Relaxed crystal structures

CsNbO3 (C2/m), relaxed in r2SCAN:
{"group": "C2/m", "cell": {"a": 10.392, "b": 3.901, "c": 9.888, "beta": 112.69}, "sites": [["Cs", "4i", 0.5854, 0, 0.36], ["Nb", "4i", 0.1696, 0, 0.0847], ["O", "4i", 0.0106, 0, 0.1299], ["O", "4i", 0.2873, 0, 0.2749], ["O", "4i", 0.3062, 0, 0.9572]]}

CsTaB2O6 (Cm), relaxed in r2SCANh:
{"group": "Cm", "cell": {"a": 9.84, "b": 7.597, "c": 3.893, "beta": 90.92}, "sites": [["Cs", "2a", 0.615, 0, 0.5], ["Ta", "2a", -0.0017, 0, 0.0133], ["B", "4b", 0.2874, 0.1624, -0.0064], ["O", "2a", 0.9954, 0, 0.4973], ["O", "2a", 0.3534, 0, 0.9888], ["O", "4b", 0.1507, 0.1751, 0.0022], ["O", "4b", 0.3653, 0.3085, 0.9889]]}

CsTiO(BO3) (P3), relaxed in r2SCAN:
{"group": "P3", "cell": {"a": 5.561, "c": 4.059}, "sites": [["Cs", "1a", 0, 0, 0.5], ["Ti", "1b", "1/3", "2/3", 0.0329], ["O", "1b", "1/3", "2/3", 0.4542], ["B", "1c", "2/3", "1/3", -0.0316], ["O", "3d", 0.4974, 0.446, -0.0359]]}

CsTlTi2O5 (Cm), relaxed in r2SCAN:
{"group": "Cm", "cell": {"a": 11.453, "b": 3.761, "c": 7.479, "beta": 103.5}, "sites": [["Cs", "2a", 0.396, 0, 0.645], ["Tl", "2a", 0.6012, 0, 0.3624], ["Ti", "2a", 0.1567, 0, 0.9301], ["Ti", "2a", 0.8727, 0, 0.0893], ["O", "2a", 0.0019, 0, -0.0209], ["O", "2a", 0.1335, 0, 0.6959], ["O", "2a", 0.9336, 0, 0.3264], ["O", "2a", 0.3361, 0, 0.0314], ["O", "2a", 0.6913, 0, 1.0088]]}
